Relaxed structures: amorphous SiO2/HfO2 with an oxide layer of 75% Li and 25% Ag

Each slab has the added oxide between SiO2 below and HfO2 above. Learned potentials melted, quenched and relaxed it. DFT then relaxed only its middle, for up to 12 steps.

A slab (Ag2Hf24Li6O100Si24), relaxed in r2SCAN:
156
Lattice="10.5 0 0 0 10.5 0 0 0 28" pbc="T T F"
O 0.204 5.249 5.456
O 2.096 7.242 5.589
O 9.776 2.42 5.711
O 10 7.893 5.811
O 7.37 8.236 5.794
O 7.091 1.838 5.856
O 4.869 7.239 5.925
O 8.949 10.359 5.92
Si 0.604 6.722 6.076
Si 8.625 1.405 6.342
Si 10.411 3.842 6.293
Si 3.409 7.758 6.434
Si 8.78 8.806 6.393
O 4.255 3.054 6.461
O 3.461 9.398 6.458
Si 6.324 7.329 6.647
Si 5.748 2.313 6.744
O 7.015 5.874 6.836
O 1.421 3.504 6.876
O 9.135 4.276 7.205
O 5.224 0.851 7.265
Si 2.862 2.906 7.382
Si 3.783 0.12 7.489
O 2.651 1.291 7.452
O 6.499 3.457 7.616
Si 7.624 4.631 7.66
O 0.657 6.54 7.694
O 3.221 7.095 7.912
O 8.755 1.414 7.986
O 8.639 8.682 8.041
O 6.136 8.044 8.11
Si 1.826 6.92 8.735
O 3.176 3.6 8.841
Si 7.291 8.768 9
O 3.758 9.966 8.95
Li 4.396 8.303 9.099
O 7.843 4.937 9.223
O 7.026 10.352 9.248
Si 8.152 1.071 9.445
Ag 1.428 0.139 9.47
O 1.885 5.608 9.743
O 1.546 8.17 9.742
O 0.74 3.154 10.114
Si 2.171 4.025 10.075
O 7.642 7.678 10.129
O 7.253 2.146 10.244
O 9.61 0.991 10.25
Si 7.45 6.046 10.4
O 5.84 5.959 10.643
O 3.816 7.591 10.708
Si 10.323 2.237 11.128
Si 2.416 8.363 11.194
Ag 3.122 1.459 11.274
O 2.952 3.64 11.406
O 2.734 9.873 11.57
O 8.28 5.716 11.707
Si 4.917 6.85 11.655
Si 7.571 2.448 11.832
O 9.098 3.054 11.79
Li 4.656 3.835 12.157
O 0.72 1.583 12.294
O 1.801 7.562 12.431
O 6.51 3.409 12.525
O 4.11 5.743 12.526
O 5.657 7.962 12.527
O 7.616 1.001 12.594
O 10.48 9.588 12.708
Li 1.78 5.655 12.829
O 10.47 5.856 13.214
Si 8.861 5.952 13.22
Li 3.192 9.946 13.386
Si 0.452 0.433 13.476
O 8.663 7.494 13.72
Hf 0.158 7.925 13.738
Si 8.015 0.778 14.179
Si 4.173 5.466 14.158
O 1.812 0.219 14.317
O 9.634 0.877 14.335
O 4.594 3.915 14.311
O 8.118 5.002 14.277
Hf 5.806 8.346 14.519
Hf 6.612 3.832 14.652
O 2.696 5.833 14.661
O 5.425 6.319 14.674
O 7.33 9.88 14.69
O 4.016 9.101 14.9
O 7.456 2.101 14.953
O 0.664 8.581 15.495
Hf 2.386 9.585 16.167
O 6.517 7.854 16.33
O 6.662 4.436 16.624
Hf 2.179 5.832 16.611
O 0.131 5.953 16.615
O 6.142 0.628 16.661
O 1.586 3.785 16.709
O 1.582 1.056 16.853
Hf 7.416 9.597 17.012
O 8.967 0.265 17.141
Li 7.708 2.084 17.21
O 2.278 7.759 17.202
Hf 7.564 6.282 17.263
Si 2.227 2.472 17.401
O 3.837 5.229 17.46
O 8.755 8.014 17.482
O 3.813 2.45 17.707
O 3.629 9.951 17.717
O 9.397 2.686 17.931
Hf 0.119 7.586 18.076
Hf 5.058 0.717 18.242
Hf 10.427 0.889 18.209
Hf 5.291 4.206 18.224
Hf 10.389 4.361 18.172
O 8.985 5.705 18.497
O 0.742 9.502 18.577
O 6.279 2.466 18.709
O 6.303 5.946 18.696
Li 3.767 8.1 18.651
O 6.435 9.664 18.737
O 1.315 2.542 18.779
O 1.268 5.926 18.771
O 5.157 0.754 20.356
O 10.408 0.755 20.355
O 5.157 4.254 20.358
O 10.408 4.253 20.353
O 5.157 7.753 20.354
O 10.406 7.76 20.354
O 2.436 0.758 20.55
O 2.435 7.759 20.547
O 7.686 0.751 20.555
O 2.436 4.257 20.551
O 7.684 4.25 20.551
O 7.685 7.755 20.553
Hf 1.321 2.507 20.838
Hf 6.57 2.501 20.841
Hf 1.321 6.009 20.835
Hf 6.571 6.003 20.84
Hf 1.318 9.508 20.836
Hf 6.571 9.504 20.841
Hf 3.905 0.755 21.941
Hf 9.158 0.753 21.943
Hf 3.907 4.256 21.943
Hf 9.158 4.252 21.939
Hf 3.905 7.757 21.938
Hf 9.157 7.756 21.941
O 5.202 2.504 22.315
O 10.453 2.507 22.311
O 5.203 6.008 22.314
O 10.454 6.008 22.308
O 5.196 9.504 22.309
O 10.449 9.508 22.31
O 2.76 2.508 22.367
O 8.011 2.504 22.368
O 2.761 6.009 22.362
O 8.013 6.003 22.363
O 2.754 9.508 22.366
O 8.006 9.504 22.374

A slab (Ag2Hf24Li6O100Si24), relaxed in r2SCAN:
156
Lattice="10.5 0 0 0 10.5 0 0 0 28" pbc="T T F"
O 7.592 0.254 5.418
O 5.003 0.852 5.409
O 8.409 8.034 5.423
O 10.147 10.115 5.644
O 2.281 0.068 5.695
O 7.334 5.437 5.796
O 4.732 4.597 5.858
Si 8.635 9.6 5.946
O 6.743 2.852 5.964
Si 6.46 1.243 6.079
O 2.041 4.934 6.132
Si 3.574 0.929 6.207
O 3.147 2.494 6.162
O 9.927 5.965 6.229
Si 8.407 6.592 6.254
Si 6.264 4.363 6.414
Si 3.355 4.049 6.547
Si 0.918 10.482 6.593
Si 0.693 5.272 7
O 0.814 1.424 7.315
O 8.428 9.501 7.555
O 3.861 0.274 7.683
O 6.341 0.931 7.671
O 0.218 3.897 7.664
O 7.872 6.981 7.746
O 0.94 9.397 7.797
O 5.873 8.886 7.862
O 6.105 4.55 8.045
O 3.555 4.084 8.172
O 1.153 6.205 8.227
Si 7.405 8.448 8.251
Si 5.293 10.36 8.323
Si 0.314 2.493 8.405
Li 7.38 2.594 8.69
O 9.287 2.164 8.799
Si 4.897 4.13 9.086
Si 0.527 9.355 9.39
O 1.286 2.602 9.68
O 5.449 2.684 9.714
O 0.117 7.887 9.826
O 9.779 10.352 9.811
Si 0.901 6.435 9.859
O 7.358 8.591 9.856
O 5.452 10.493 9.956
Si 9.18 1.277 10.24
O 4.715 5.209 10.204
O 4.885 7.828 10.237
O 1.828 9.829 10.178
O 2.458 6.649 10.411
O 7.565 1.419 10.474
O 10.48 5.416 10.626
Si 6 8.869 10.735
Si 5.947 1.503 10.784
Si 4.004 6.556 10.868
Si 1.152 2.44 11.316
O 10.054 1.966 11.41
O 2.207 1.299 11.721
Si 2.175 10.17 11.729
O 3.568 9.48 12.073
O 5.393 1.51 12.227
O 1.595 3.662 12.247
O 6.328 9.306 12.185
Ag 9.079 5.812 12.273
O 4.374 6.428 12.392
O 1.014 9.752 12.797
Ag 4.835 4.152 13.008
Li 5.945 7.22 13.178
Li 3.59 7.748 13.379
Hf 4.855 10.22 13.601
O 7.394 6.191 13.693
Si 1.785 4.118 13.825
O 1.898 5.728 13.771
O 5.099 8.445 14.322
O 2.903 0.164 14.367
Si 1.58 9.712 14.36
O 2.139 8.185 14.508
O 3.096 3.52 14.594
O 0.504 3.573 14.627
Si 7.144 5.273 15.003
Li 2.305 1.805 15.107
O 8.184 4.055 15.069
O 5.607 4.709 15.134
Si 1.704 6.714 15.057
O 5.52 0.621 15.204
O 0.12 6.827 15.28
Li 6.797 8.54 15.309
O 0.484 10.194 15.431
Hf 9.742 3.559 16.173
O 2.784 6.264 16.21
O 7.48 6.219 16.387
Hf 4.256 3.801 16.525
O 3.273 1.832 16.664
O 8.543 1.825 16.693
O 8.588 9.024 16.746
O 5.791 8.875 16.812
Hf 4.657 0.261 16.937
Hf 9.571 7.043 16.947
O 3.301 9.149 16.856
Hf 9.82 0.263 17.04
O 0.511 2.195 17.03
Hf 4.41 7.363 17.219
O 5.659 2.634 17.267
O 10.026 5.113 17.299
O 5.068 5.365 17.572
O 0.548 7.908 17.843
Hf 2.053 1.954 18.273
Hf 7.253 1.991 18.262
Hf 7.159 9.026 18.31
O 0.758 0.165 18.398
O 6.049 0.297 18.392
O 2.978 3.769 18.41
Hf 6.914 5.678 18.384
Hf 2.001 9.068 18.386
Li 2.053 5.594 18.491
O 7.922 3.864 18.706
O 8.395 7.2 18.746
O 5.879 7.405 18.724
O 8.531 0.265 18.773
O 3.289 0.352 18.809
O 3.182 7.365 18.792
O 2.002 2.062 20.433
O 7.25 2.065 20.444
O 1.999 5.566 20.438
O 1.997 9.057 20.433
O 7.245 9.061 20.446
O 7.246 5.568 20.45
O 4.53 2.061 20.634
O 9.778 2.063 20.639
O 4.529 5.561 20.631
O 9.775 5.563 20.638
O 4.526 9.059 20.64
O 9.773 9.058 20.642
Hf 3.417 0.31 20.917
Hf 8.665 0.311 20.928
Hf 3.415 3.811 20.916
Hf 8.663 3.812 20.931
Hf 3.412 7.309 20.919
Hf 8.659 7.311 20.933
Hf 0.755 2.059 22.022
Hf 6 2.06 22.028
Hf 0.75 5.56 22.024
Hf 5.995 5.56 22.031
Hf 0.753 9.057 22.023
Hf 5.999 9.059 22.031
O 2.048 0.307 22.387
O 7.295 0.312 22.399
O 2.048 3.806 22.39
O 4.852 3.813 22.448
O 7.295 3.808 22.405
O 2.048 7.313 22.397
O 7.295 7.315 22.411
O 4.853 0.312 22.45
O 10.108 0.311 22.451
O 10.107 3.813 22.453
O 4.851 7.307 22.45
O 10.106 7.308 22.455

A slab (Ag2Hf24Li6O100Si24), relaxed in r2SCAN:
156
Lattice="10.5 0 0 0 10.5 0 0 0 28" pbc="T T F"
O 1.678 7.81 5.246
O 2.26 10.498 5.479
O 1.025 2.388 5.689
O 1.518 5.007 5.744
O 9.948 6.637 5.711
O 4.038 8.484 5.898
O 7.526 5.428 6.017
Si 1.042 6.544 6.028
Si 2.509 8.99 6.004
O 3.497 2.172 6.344
Si 2.102 1.363 6.354
O 5.747 3.474 6.419
O 9.637 4.157 6.437
O 5.216 6.1 6.379
O 5.687 0.768 6.504
Si 0.705 3.779 6.464
Si 9.001 5.64 6.566
Si 6.244 4.941 6.865
Si 4.938 7.596 6.907
Si 4.978 2.168 6.958
O 6.199 8.6 7.179
O 1.365 6.654 7.627
O 2.074 9.091 7.557
Si 6.011 10.142 7.645
O 1.629 1.094 7.903
O 0.963 3.523 8.066
O 8.922 6.267 8.058
O 7.383 0.137 8.313
O 4.189 7.248 8.275
O 9.574 1.588 8.362
O 6.573 4.87 8.472
O 4.911 2.234 8.602
Si 1.471 7.997 8.552
Si 0.591 2.062 8.706
O 4.709 10.22 8.671
O 10.448 8.305 8.979
Si 8.236 1.189 9.181
Si 9.355 7.175 9.287
O 7.548 2.674 9.437
Si 4.675 0.993 9.696
Si 6.757 4.01 9.83
Si 3.788 7.191 9.836
O 2.25 7.706 9.906
O 7.932 7.588 10.014
O 0.9 2.156 10.296
O 3.911 5.688 10.341
O 3.285 1.148 10.487
O 8.601 0.618 10.618
O 5.417 3.598 10.629
O 9.812 6.245 10.587
O 5.794 0.635 10.851
O 7.522 4.987 10.918
O 4.521 8.203 10.852
Si 8.268 6.404 11.142
Si 2.235 2.131 11.233
Si 4.262 4.478 11.357
O 2.919 3.57 11.454
Ag 8.875 2.362 11.935
Li 8.91 9.957 11.933
Si 5.95 0.158 12.401
Si 4.29 8.309 12.464
O 8.145 7.098 12.572
O 1.819 1.575 12.691
O 4.823 4.982 12.742
O 4.569 9.894 12.842
Ag 1.214 9.001 12.907
O 7.131 9.536 12.853
O 5.568 7.455 13.018
O 2.931 7.852 13.146
O 10.236 10.477 13.112
O 6.199 1.51 13.249
Si 7.063 7.955 13.466
Si 0.559 1.224 13.711
O 10.105 2.57 13.853
O 7.67 4.436 14.227
Hf 5.865 5.384 14.389
Li 3.053 0.18 14.662
Si 5.81 2.018 14.761
O 5.144 3.467 14.891
O 7.137 7.323 14.913
Li 2.864 7.24 14.98
O 1.288 0.913 15.117
O 4.668 0.994 15.3
Hf 8.875 3.351 15.251
O 4.378 6.281 15.28
O 7.259 1.949 15.596
Li 3.382 3.208 15.73
O 9.671 2.018 16.722
O 9.415 4.625 16.692
O 2.73 4.548 16.919
O 2.568 7.205 16.945
O 2.65 9.928 16.911
O 6.122 5.091 16.962
O 9.627 10.021 17.026
O 6.255 10.145 17.076
Hf 0.922 0.821 17.206
O 2.724 1.936 17.242
Hf 4.175 5.964 17.203
Hf 4.352 0.651 17.311
Hf 8.004 0.784 17.289
Li 7.898 5.99 17.267
Li 1.116 6.037 17.498
O 5.167 2.267 18.029
O 7.907 7.698 18.199
O 7.859 2.419 18.438
O 4.637 7.589 18.383
Hf 2.534 8.578 18.411
Hf 9.63 3.601 18.454
Hf 6.26 3.827 18.542
O 0.694 7.587 18.527
O 0.742 2.293 18.645
Hf 2.463 3.495 18.564
Hf 9.626 8.708 18.58
Hf 6.254 8.761 18.572
O 0.962 10.094 18.934
O 4.349 4.734 19.012
O 0.889 4.779 18.972
O 8.005 4.877 19.048
O 4.385 10.057 19.016
O 7.934 10.172 19.045
O 2.664 8.925 20.648
O 6.162 8.927 20.649
O 9.665 8.93 20.647
O 2.663 3.675 20.66
O 6.165 3.675 20.661
O 9.665 3.676 20.663
O 2.663 0.951 20.843
O 6.164 0.951 20.847
O 9.664 0.956 20.844
O 9.665 6.202 20.843
O 2.664 6.199 20.854
O 6.165 6.199 20.852
Hf 0.913 5.084 21.143
Hf 4.414 5.085 21.145
Hf 7.915 5.084 21.145
Hf 0.913 10.336 21.13
Hf 4.413 10.335 21.129
Hf 7.914 10.338 21.13
Hf 2.664 2.417 22.239
Hf 6.164 2.417 22.241
Hf 9.664 2.418 22.243
Hf 2.664 7.673 22.235
Hf 6.165 7.674 22.235
Hf 9.665 7.672 22.23
O 0.915 3.71 22.615
O 4.413 3.71 22.614
O 7.913 3.71 22.617
O 0.913 8.963 22.601
O 4.412 8.964 22.602
O 7.911 8.963 22.598
O 0.914 1.268 22.661
O 4.412 1.268 22.659
O 7.914 1.268 22.663
O 0.909 6.523 22.665
O 4.415 6.523 22.668
O 7.918 6.524 22.665

A slab (Ag2Hf24Li6O100Si24), relaxed in r2SCAN:
156
Lattice="10.5 0 0 0 10.5 0 0 0 28" pbc="T T F"
O 0.426 2.668 5.301
O 3.056 2.138 5.424
O 5.72 2.302 5.367
O 8.345 2.953 5.454
O 6.562 4.777 5.932
Si 6.883 3.196 6.062
Si 4.426 1.811 6.215
Si 9.728 3.36 6.162
Si 1.737 2.535 6.257
O 10.031 4.957 6.287
O 4.343 6.039 6.256
O 3.531 8.483 6.335
O 1.696 6.511 6.435
O 4.562 0.267 6.591
Si 3.181 6.99 6.837
O 1.871 3.975 7.026
Si 5.746 5.693 6.981
Si 0.891 5.282 7.127
O 1.403 1.349 7.333
O 6.633 6.939 7.469
Si 4.098 9.515 7.458
O 4.299 2.592 7.638
O 6.863 2.815 7.657
O 9.836 2.84 7.716
O 9.449 0.381 8.191
Si 0.095 1.511 8.289
O 5.412 4.876 8.342
O 5.341 8.984 8.347
Si 5.512 3.273 8.457
O 3.284 7.019 8.471
O 7.892 8.933 8.519
O 2.936 9.624 8.609
O 0.522 5.616 8.666
Si 6.588 8.017 8.673
Si 2.773 8.226 9.436
Si 8.606 10.1 9.372
O 0.609 1.859 9.787
O 1.222 8.289 9.875
O 5.292 3.001 10.021
Si 10.305 5.174 10.051
O 6.513 7.282 10.08
O 7.457 0.409 10.16
O 9.097 4.209 10.213
O 9.675 9.655 10.554
O 3.738 5.151 10.786
O 3.605 7.94 10.794
O 2.884 2.598 11.077
Si 4.202 3.592 11.072
Si 0.653 9.239 11.059
Si 1.506 1.699 11.153
O 1.653 0.044 11.307
O 0.406 5.79 11.346
O 4.971 0.238 11.372
Si 6.51 0.072 11.513
Li 9.389 2.768 11.495
Si 3.898 6.553 11.634
Si 6.746 7.455 11.703
Li 7.909 4.764 11.765
O 6.938 9.039 11.995
O 7.976 6.572 12.172
Li 3.666 9.831 12.197
O 0.585 2.25 12.348
O 5.34 6.824 12.3
O 5.079 3.814 12.416
Li 9.744 6.91 12.394
O 0.611 8.34 12.43
O 7.183 1.102 12.594
O 2.699 6.488 12.736
Ag 1.405 4.393 12.985
O 8.383 3.36 13.089
Si 1.852 7.737 13.437
O 2.809 8.957 13.68
Si 7.487 2.155 13.754
Li 0.096 1.424 13.969
Si 4.918 3.764 14.032
O 3.435 2.992 14.094
O 6.165 2.8 14.488
O 1.102 6.932 14.639
Ag 9.451 4.16 14.719
O 8.419 1.363 14.858
O 4.842 5.126 14.866
O 4.296 0.643 15.122
Si 3.145 1.78 15.127
O 1.572 1.338 15.2
Li 3.547 9.326 15.253
O 3.217 7.509 16.432
O 3.489 2.404 16.604
O 10.182 4.746 16.608
Hf 1.328 6.37 16.559
O 6.618 7.232 16.646
Hf 8.24 0.567 16.716
Hf 4.784 6.026 16.728
O 9.825 7.226 16.739
O 10.037 9.929 16.652
O 6.464 9.955 16.691
O 6.588 4.758 16.836
O 2.871 5.014 16.802
O 2.942 10.23 17.064
Hf 1.06 0.717 17.153
Hf 4.908 0.839 17.172
Hf 8.211 6.077 17.178
O 6.81 1.89 17.291
O 9.664 1.878 17.397
O 1.326 7.557 18.22
Hf 6.497 8.596 18.243
O 1.426 2.32 18.311
Hf 6.378 3.508 18.347
Hf 3.044 3.584 18.258
Hf 10.235 3.579 18.298
Hf 3.092 8.612 18.25
Hf 9.968 8.605 18.267
O 4.785 7.476 18.406
O 4.718 2.3 18.646
O 4.758 4.844 18.636
O 8.28 9.982 18.647
O 8.345 4.542 18.701
O 8.207 7.387 18.679
O 4.855 10 18.749
O 1.282 4.802 18.801
O 1.094 10.005 18.792
O 3.026 3.602 20.415
O 6.534 3.6 20.419
O 10.024 3.602 20.418
O 6.529 8.849 20.41
O 3.025 8.854 20.408
O 10.024 8.853 20.407
O 3.028 0.88 20.604
O 6.527 0.877 20.599
O 10.024 0.88 20.602
O 3.024 6.126 20.611
O 6.526 6.126 20.611
O 10.022 6.127 20.61
Hf 1.272 5.013 20.901
Hf 4.775 5.014 20.902
Hf 8.274 5.009 20.905
Hf 1.274 10.266 20.888
Hf 4.776 10.263 20.892
Hf 8.275 10.26 20.888
Hf 3.027 2.349 21.997
Hf 6.528 2.342 21.997
Hf 10.024 2.345 21.998
Hf 3.022 7.602 21.994
Hf 6.525 7.599 21.997
Hf 10.023 7.601 21.994
O 1.275 1.198 22.417
O 4.779 1.198 22.42
O 8.273 1.193 22.418
O 1.276 3.639 22.372
O 4.774 3.64 22.372
O 8.275 3.637 22.38
O 8.272 6.45 22.427
O 1.272 6.452 22.425
O 4.774 6.454 22.424
O 1.271 8.893 22.36
O 4.771 8.894 22.366
O 8.275 8.892 22.366

A slab (Ag2Hf24Li6O100Si24), relaxed in r2SCAN:
156
Lattice="10.5 0 0 0 10.5 0 0 0 28" pbc="T T F"
O 8.34 2.939 5.345
O 9.342 5.638 5.584
O 2.795 9.296 5.775
O 4.373 0.968 5.933
O 0.444 3.66 5.943
O 0.24 7.899 5.909
Si 9.357 4.074 6.031
O 2.63 5.498 6.05
O 7.881 7.636 6.306
O 5.598 9.187 6.355
O 2.979 3.093 6.55
O 5.832 3.13 6.473
Si 9.432 7.019 6.452
Si 4.148 9.952 6.48
O 5.072 6.774 6.643
Si 1.552 8.604 6.648
Si 1.805 4.212 6.675
Si 4.413 2.364 6.781
Si 7.42 2.819 6.753
Si 6.339 7.835 6.919
Si 3.541 6.37 7.098
O 8.438 3.956 7.429
O 2.469 7.542 7.512
O 0.802 9.751 7.511
O 7.462 1.465 7.686
O 9.897 6.681 7.992
O 1.189 4.68 8.132
O 3.784 10.035 8.073
O 4.423 2.023 8.37
O 3.766 5.393 8.373
O 6.7 7.83 8.497
O 9.77 1.144 8.737
Si 0.62 0.262 8.751
O 1.883 1.278 8.751
Si 3.447 0.871 8.934
Si 0.252 5.694 8.993
Si 8.202 1.289 9.141
O 6.101 5.317 9.497
O 1.282 6.888 9.673
Si 4.491 5.594 9.77
Si 6.405 6.923 9.864
O 0.546 9.613 9.922
O 7.684 10.442 9.909
O 7.857 2.538 10.118
O 4.777 7.163 10.191
O 10.071 5.164 10.358
O 3.637 0.517 10.514
Si 1.148 8.249 10.544
O 3.681 4.737 10.859
O 7.322 6.864 11.186
O 5.534 3.094 11.312
O 2.417 8.795 11.395
Si 7.997 0.035 11.504
Si 7.038 2.635 11.518
O 9.485 0.655 11.568
O 0.011 7.628 11.607
Si 0.056 5.878 11.771
Si 2.829 10.356 11.765
O 1.522 0.764 12.092
Si 4.462 4.04 12.098
O 6.96 1.13 12.151
O 1.395 5.474 12.441
O 7.845 9.309 12.48
O 7.782 3.565 12.629
Si 0.06 0.661 12.789
O 9.295 5.952 12.798
O 5.322 5.204 12.872
Hf 7.236 5.66 12.971
O 3.714 10.337 13.103
O 3.63 3.23 13.177
Hf 9.267 8.104 13.25
O 10.437 9.733 13.564
O 10.209 1.919 13.707
Li 2.369 6.237 13.765
Li 6.66 0.15 13.863
Ag 1.563 3.462 13.871
O 7.429 7.378 14.078
Hf 8.662 2.948 14.609
Si 3.849 9.957 14.681
O 7.818 4.836 14.833
O 5.385 9.424 14.756
Ag 4.856 3.447 14.924
O 10.167 7.436 14.911
O 7.82 1.142 15.023
O 2.761 8.811 15.123
O 10.236 4.049 15.162
Li 0.598 9.128 15.314
O 3.641 0.777 15.628
O 2.241 5.906 15.564
Hf 6.435 7.989 15.748
Hf 9.523 5.804 15.774
O 4.976 6.83 16.224
O 9.891 9.937 16.639
O 7.947 6.78 16.683
Hf 3.105 7.669 16.806
O 8.406 2.801 16.886
Si 1.936 5.016 16.885
Hf 8.273 0.652 16.951
O 5.285 3.072 17.011
O 2.278 3.414 16.986
O 7.003 9.534 16.971
Hf 3.687 1.98 17.189
Li 4.742 5.212 17.295
O 0.378 5.34 17.359
O 4.214 9.086 17.61
Li 9.974 3.639 17.899
O 2.936 5.812 17.932
O 1.463 8.273 17.899
O 6.759 1.172 18.332
Hf 7.072 3.223 18.398
O 6.074 4.962 18.523
Hf 10.414 9.436 18.457
Hf 7.353 6.482 18.569
Hf 5.711 9.87 18.612
O 9.417 0.772 18.802
O 4.066 0.997 18.846
O 8.616 4.585 18.887
Li 1.218 6.505 18.921
O 9.143 8.018 18.926
O 6.15 7.96 18.978
O 2.358 2.814 20.541
O 7.609 2.814 20.531
O 2.359 6.313 20.542
O 7.61 6.313 20.531
O 2.358 9.816 20.541
O 7.609 9.815 20.531
O 4.883 2.809 20.736
O 10.136 2.811 20.731
O 4.884 6.308 20.734
O 10.137 6.311 20.729
O 4.883 9.809 20.736
O 10.135 9.809 20.732
Hf 3.77 1.06 21.028
Hf 9.023 1.06 21.016
Hf 3.77 4.559 21.027
Hf 9.023 4.56 21.015
Hf 3.772 8.059 21.026
Hf 9.023 8.059 21.015
Hf 1.105 2.809 22.124
Hf 6.36 2.808 22.118
Hf 1.105 6.309 22.123
Hf 6.359 6.308 22.117
Hf 1.106 9.809 22.124
Hf 6.36 9.808 22.118
O 2.4 1.063 22.5
O 5.213 1.059 22.549
O 7.653 1.062 22.488
O 10.459 1.06 22.544
O 2.4 4.56 22.499
O 5.212 4.559 22.549
O 7.652 4.561 22.486
O 10.458 4.561 22.545
O 2.4 8.062 22.497
O 5.212 8.058 22.549
O 7.652 8.061 22.485
O 10.458 8.058 22.546

A slab (Ag2Hf24Li6O100Si24), relaxed in r2SCAN:
156
Lattice="10.5 0 0 0 10.5 0 0 0 28" pbc="T T F"
O 6.88 1.986 5.417
O 9.453 3.037 5.407
O 0.9 5.006 5.511
O 8.8 5.603 5.632
O 7.811 8.13 5.652
O 8.746 0.333 5.79
O 3.539 5.602 5.809
O 6.226 5.941 5.911
Si 8.409 1.913 5.993
Si 9.922 4.499 6.027
O 1.839 7.519 6.021
O 4.389 0.881 6.07
O 4.967 3.49 6.116
Si 5.539 1.998 6.34
Si 2.026 5.938 6.274
Si 7.684 6.596 6.254
O 10.185 8.838 6.34
O 2.057 10.131 6.322
Si 4.941 5.082 6.427
Si 8.664 9.329 6.401
Si 1.22 8.806 6.764
Si 3.386 0.126 7.111
O 8.416 2.32 7.564
O 10.035 4.465 7.656
O 3.985 9.291 7.797
O 5.978 1.661 7.886
O 1.813 5.718 7.875
O 7.998 6.759 7.868
O 8.048 9.364 7.921
O 4.933 5.23 8.03
O 3.024 1.074 8.355
O 1.264 8.725 8.385
O 1.68 3.224 8.453
Si 0.859 4.606 8.57
O 5.887 7.891 8.579
Si 7.259 2.281 8.68
Si 7.469 8.053 8.72
Li 10.179 2.086 8.791
O 0.045 0.42 9.064
Si 4.512 8.521 9.098
Si 2.863 2.392 9.241
O 6.838 3.763 9.155
Si 5.348 4.394 9.329
O 4.202 3.252 9.483
Si 0.648 9.605 9.572
O 3.693 7.281 9.804
O 7.534 1.318 9.905
O 0.359 4.836 10.118
O 8.082 8.283 10.209
O 4.725 9.616 10.264
O 5.46 5.422 10.541
O 2.272 1.98 10.655
O 9.575 2.632 10.653
O 0.725 8.981 10.989
Si 4.392 6.528 11.098
Si 8.386 1.61 11.256
Si 10.189 3.966 11.385
O 9.013 0.136 11.596
Si 8.175 9.176 11.623
Ag 10.452 6.943 11.828
Si 5.146 9.304 11.835
O 5.216 7.638 11.92
O 3.385 5.685 12.03
O 6.713 9.723 11.959
Si 2.166 2.367 12.216
O 0.901 3.432 12.338
O 9.156 4.777 12.321
O 7.626 2.45 12.362
Li 0.282 10.181 12.434
O 3.44 3.141 12.771
O 8.842 8.275 12.754
O 1.839 0.953 12.899
O 4.27 9.969 12.907
O 5.48 4.559 13.327
Si 3.851 4.654 13.27
Hf 7.385 4.127 13.532
Li 7.528 7.576 13.976
O 0.06 10.493 14.373
Si 1.481 0.662 14.499
Ag 0.827 4.601 14.492
Li 9.303 9.236 14.496
O 3.066 5.113 14.575
Li 4.266 10.276 14.596
O 7.433 5.802 14.833
O 1.788 2.152 15.117
O 7.542 2.966 15.086
O 7.585 9.033 15.157
O 2.524 10.112 15.257
Li 2.644 5.871 16.213
O 0.116 3.964 16.6
Hf 6.698 5.92 16.639
O 0.163 8.081 16.558
O 5.509 4.142 16.686
O 5.533 7.706 16.678
O 6.074 0.676 16.839
Hf 6.979 2.637 16.901
Hf 1.75 9.235 16.919
Hf 7.027 9.191 16.907
Hf 1.677 2.716 17.001
O 0.889 0.701 17.096
O 2.771 7.459 17.241
O 2.669 4.48 17.521
O 7.93 7.275 17.537
O 7.844 4.527 17.603
O 3.429 2.112 17.91
O 8.63 2.127 17.908
O 8.638 9.698 18.012
O 3.357 9.726 18.141
Hf 9.737 7.77 18.235
Hf 4.363 4.055 18.328
Hf 9.669 4.141 18.282
Hf 4.356 7.814 18.312
Hf 4.713 0.671 18.382
Hf 9.917 0.671 18.392
O 5.291 5.935 18.709
O 5.792 2.482 18.842
O 0.001 5.941 18.783
O 5.774 9.364 18.848
O 0.515 2.55 18.852
O 0.563 9.343 18.862
O 4.49 0.689 20.488
O 9.739 0.686 20.484
O 4.489 4.186 20.488
O 9.738 4.181 20.48
O 4.489 7.686 20.487
O 9.736 7.685 20.48
O 1.769 0.685 20.679
O 7.019 0.691 20.682
O 1.769 4.188 20.675
O 7.018 4.189 20.681
O 1.768 7.686 20.68
O 7.018 7.69 20.687
Hf 0.654 2.436 20.961
Hf 5.903 2.439 20.971
Hf 0.656 5.935 20.962
Hf 5.906 5.939 20.972
Hf 0.656 9.436 20.963
Hf 5.907 9.44 20.97
Hf 3.241 0.686 22.071
Hf 8.493 0.688 22.07
Hf 3.24 4.186 22.071
Hf 8.494 4.186 22.069
Hf 3.242 7.685 22.072
Hf 8.496 7.686 22.071
O 4.539 2.436 22.447
O 9.791 2.437 22.44
O 4.54 5.937 22.446
O 9.792 5.934 22.437
O 4.54 9.436 22.443
O 9.792 9.431 22.439
O 2.097 2.438 22.487
O 7.348 2.439 22.495
O 2.097 5.936 22.492
O 7.35 5.937 22.498
O 2.097 9.437 22.493
O 7.35 9.442 22.497
